Relaxed point defects in BeGeAsP (Cc)

Each is one defect in a periodic cell, named by the atoms that it adds and removes. Nearby atoms may have rearranged, and its site needn't be the most stable one. Unless it was free, the lattice is the bulk crystal's, which may come from another functional.

One Be vacancy (As12Be11Ge12P12, charge +2), relaxed in HSE06:
47
Lattice="3.7375 -7.4854 -5.3055 3.7471 -7.4854 5.305 -7.4846 -7.4854 0.0005" pbc="T T T"
As -0.047 -12.031 -3.998
P 0.13 -8.502 -3.978
As 3.693 -8.426 -3.993
Ge 2.158 -4.478 -2.861
Ge -1.799 -8.368 -2.662
Be 1.831 -8.434 -2.659
Ge -1.723 -15.885 -2.628
Ge 1.981 -12.105 -2.649
Be -1.538 -12.211 -2.399
As 1.872 -6.54 -1.469
P -5.442 -10.179 -1.357
As -1.944 -17.915 -1.316
As 1.832 -14.123 -1.326
P -1.734 -13.98 -1.296
As -1.945 -10.361 -1.305
P 1.999 -10.164 -1.345
P -1.743 -6.452 -1.327
P 1.92 -17.714 -1.188
Ge 0.11 -2.931 -0.083
Be 3.713 -17.697 0.003
Ge -3.682 -14.054 -0.013
Be 0.017 -13.94 0.001
Ge 0.101 -10.312 0.009
Be -3.762 -10.225 0.005
Be 3.708 -10.235 -0.044
Be 0.009 -6.441 -0.048
P -0.002 -21.401 0.06
Ge 3.83 -14.047 0.051
Ge -3.632 -6.596 0.053
Ge -0.05 -17.914 0.239
As -0.08 -15.754 1.324
P 0.133 -12.243 1.349
As -3.811 -12.041 1.315
As 3.729 -12.007 1.336
P -3.567 -8.527 1.344
P 3.89 -8.518 1.277
As -0.062 -8.292 1.319
P 0.172 -4.786 1.332
Be -1.898 -15.994 2.622
Ge 1.981 -8.461 2.6
Be 1.863 -12.238 2.656
Ge -1.814 -12.058 2.678
Be -1.886 -8.491 2.717
Be 1.917 -4.744 2.66
As -1.891 -14.179 3.914
P 2.01 -6.537 3.948
As 1.789 -10.432 3.961

One Be vacancy (As12Be11Ge12P12, charge +1, atomic moments summing to 0.6 μB), relaxed in HSE06:
47
Lattice="3.7375 -7.4854 -5.3055 3.7471 -7.4854 5.305 -7.4846 -7.4854 0.0005" pbc="T T T"
As -0.043 -12.056 -3.983
P 0.158 -8.527 -4.013
P -3.586 -12.114 -3.939
Ge -1.992 -15.941 -2.89
Ge 1.999 -12.157 -2.675
Be -1.818 -12.282 -2.635
Ge -1.775 -8.393 -2.649
Ge 1.918 -4.601 -2.614
Be 1.649 -8.503 -2.514
As -1.942 -17.88 -1.386
P -1.722 -14.036 -1.396
As -1.899 -10.423 -1.355
As 1.874 -6.656 -1.355
As 1.805 -14.155 -1.34
P -5.476 -10.19 -1.258
P 2.058 -10.225 -1.344
P -1.707 -6.47 -1.326
Ge 0.074 -17.736 -0.072
Be 3.784 -17.742 -0.024
Ge -3.585 -14.088 -0.018
Ge 3.815 -14.058 0.014
Be -0.016 -13.98 -0.012
Ge 0.115 -10.336 0.004
Be -3.705 -10.228 -0.025
Be 3.777 -10.24 -0.012
Be 0.028 -6.497 -0.014
Ge -3.584 -6.621 0.064
As -0.032 -21.662 0.219
Ge 0.173 -2.648 0.267
P 0.162 -12.267 1.342
As -3.798 -12.055 1.288
As 3.67 -12.04 1.331
P -3.599 -8.553 1.332
P 3.901 -8.523 1.315
As -0.055 -8.303 1.317
P 0.177 -4.78 1.309
As -0.066 -15.772 1.352
Ge -1.791 -12.069 2.631
Be -1.872 -8.497 2.641
Ge 1.982 -8.457 2.649
Be 1.895 -4.724 2.624
Be -1.892 -16.041 2.668
Be 1.891 -12.219 2.692
As -1.846 -14.149 3.944
P 1.964 -6.446 3.912
P -1.693 -10.179 3.989
As 1.926 -10.399 4.059

One Be vacancy (As12Be11Ge12P12), relaxed in HSE06:
47
Lattice="3.7375 -7.4854 -5.3055 3.7471 -7.4854 5.305 -7.4846 -7.4854 0.0005" pbc="T T T"
As -3.741 -14.295 -4.987
As -0.038 -12.062 -3.984
P 0.168 -8.538 -4.027
P -3.573 -12.151 -3.938
Ge -2.029 -15.759 -2.913
Ge 2.01 -12.173 -2.682
Ge -1.766 -8.396 -2.652
Be -1.811 -12.269 -2.615
Ge 1.936 -4.602 -2.61
Be 1.679 -8.523 -2.542
As -1.954 -17.802 -1.447
As 1.899 -6.673 -1.37
As 1.811 -14.164 -1.33
P -1.657 -13.981 -1.326
As -1.908 -10.413 -1.345
P 2.052 -10.24 -1.342
P -1.689 -6.46 -1.346
P -5.52 -10.206 -1.24
Ge 0.044 -17.764 -0.083
Be 3.786 -17.758 -0.044
Ge -3.561 -14.076 -0.01
Ge 3.841 -14.064 -0.007
Be 0.011 -13.981 0.026
Ge 0.102 -10.343 0.01
Be -3.735 -10.211 -0.007
Be 3.793 -10.233 -0.03
Be 0.035 -6.498 -0.022
Ge -3.558 -6.631 0.063
Ge 0.052 -2.566 0.258
As -3.812 -12.053 1.302
As 3.692 -12.046 1.311
P 3.902 -8.523 1.315
As -0.06 -8.299 1.308
P 0.164 -4.758 1.276
As -0.063 -15.796 1.36
P 0.154 -12.273 1.355
P -3.594 -8.535 1.362
Be -1.86 -8.505 2.643
Ge 1.972 -8.448 2.644
Be 1.862 -4.708 2.619
Be -1.89 -16.067 2.678
Be 1.887 -12.224 2.654
Ge -1.804 -12.095 2.651
P 1.984 -6.45 3.91
As -1.844 -14.189 3.98
As 1.891 -10.437 3.987
P -1.707 -10.197 3.996

One Be vacancy (As12Be11Ge12P12, charge -1, atomic moments summing to 0.6 μB), relaxed in HSE06:
47
Lattice="3.7375 -7.4854 -5.3055 3.7471 -7.4854 5.305 -7.4846 -7.4854 0.0005" pbc="T T T"
As 3.753 -8.191 -4.121
P -3.594 -12.301 -4.021
As -0.071 -12.062 -3.991
P 0.16 -8.501 -4.007
Ge -1.806 -15.894 -2.667
Be -1.906 -12.236 -2.673
Ge 1.96 -12.134 -2.663
Be 1.901 -8.455 -2.707
Ge -1.772 -8.371 -2.662
Ge 2.01 -4.619 -2.677
As -1.922 -10.408 -1.355
P 2.039 -10.186 -1.354
As 1.828 -6.65 -1.362
As -1.908 -17.906 -1.317
P 2.004 -17.682 -1.299
As 1.806 -14.143 -1.323
P -1.726 -13.951 -1.336
P -5.478 -10.211 -1.304
P -1.702 -6.452 -1.329
Ge 3.883 -14.061 -0.052
Be 3.752 -17.725 -0.008
Ge -3.639 -14.077 -0.002
Be -0.012 -13.957 0.004
Ge 0.097 -10.314 -0.012
Be -3.737 -10.234 0.003
Be 3.75 -10.232 -0.004
Ge -3.652 -6.607 -0.015
Be 0.017 -6.494 -0.005
Ge 0.089 -2.828 0.041
Ge 0.094 -17.827 0.068
As -0.07 -15.755 1.342
P 0.142 -12.249 1.335
As -3.805 -12.059 1.334
As 3.7 -12.06 1.316
P -3.584 -8.522 1.336
P 3.878 -8.514 1.329
As -0.06 -8.309 1.318
P 0.157 -4.784 1.332
Be 1.88 -12.229 2.648
Be -1.891 -15.983 2.683
Ge -1.798 -12.145 2.704
Be -1.866 -8.493 2.659
Ge 1.95 -8.338 2.673
Be 1.872 -4.794 2.683
As -1.976 -14.18 4.047
As 1.832 -10.396 3.957
P 2.114 -6.48 4.033

One Be vacancy (As12Be11Ge12P12, charge -2), relaxed in HSE06:
47
Lattice="3.7375 -7.4854 -5.3055 3.7471 -7.4854 5.305 -7.4846 -7.4854 0.0005" pbc="T T T"
As 3.694 -8.2 -4.073
P -3.612 -12.313 -4.003
As -0.071 -12.071 -4.003
P 0.16 -8.505 -3.995
Ge -1.833 -15.902 -2.673
Be -1.902 -12.241 -2.677
Ge 1.961 -12.132 -2.664
Be 1.925 -8.482 -2.689
Ge -1.773 -8.375 -2.671
Ge 2.013 -4.595 -2.653
As -1.923 -10.409 -1.356
As 1.823 -6.644 -1.353
As -1.899 -17.904 -1.315
As 1.809 -14.146 -1.331
P -1.727 -13.958 -1.337
P -5.491 -10.178 -1.287
P 2.031 -10.189 -1.339
P -1.702 -6.458 -1.326
Ge -3.674 -6.604 -0.06
Be 3.752 -17.723 -0.012
Ge -3.64 -14.07 -0.002
Ge 3.885 -14.067 -0.047
Be -0.005 -13.976 -0.004
Ge 0.105 -10.329 -0.017
Be -3.738 -10.235 0.003
Be 3.759 -10.233 0.004
Be 0.022 -6.501 -0.005
Ge 0.113 -17.853 0.058
Ge 0.086 -2.809 0.067
As -0.075 -15.782 1.329
P 0.162 -12.248 1.307
As -3.789 -12.054 1.338
As 3.707 -12.058 1.323
P -3.604 -8.507 1.325
P 3.887 -8.505 1.337
As -0.061 -8.321 1.312
P 0.159 -4.786 1.325
Be 1.898 -12.232 2.641
Be -1.874 -8.497 2.649
Be -1.868 -15.927 2.697
Ge -1.747 -12.17 2.675
Ge 1.952 -8.339 2.674
Be 1.877 -4.796 2.681
As 1.837 -10.395 3.962
P -1.726 -10.21 3.983
P 2.101 -6.474 4.029
As -2.028 -14.113 4.057
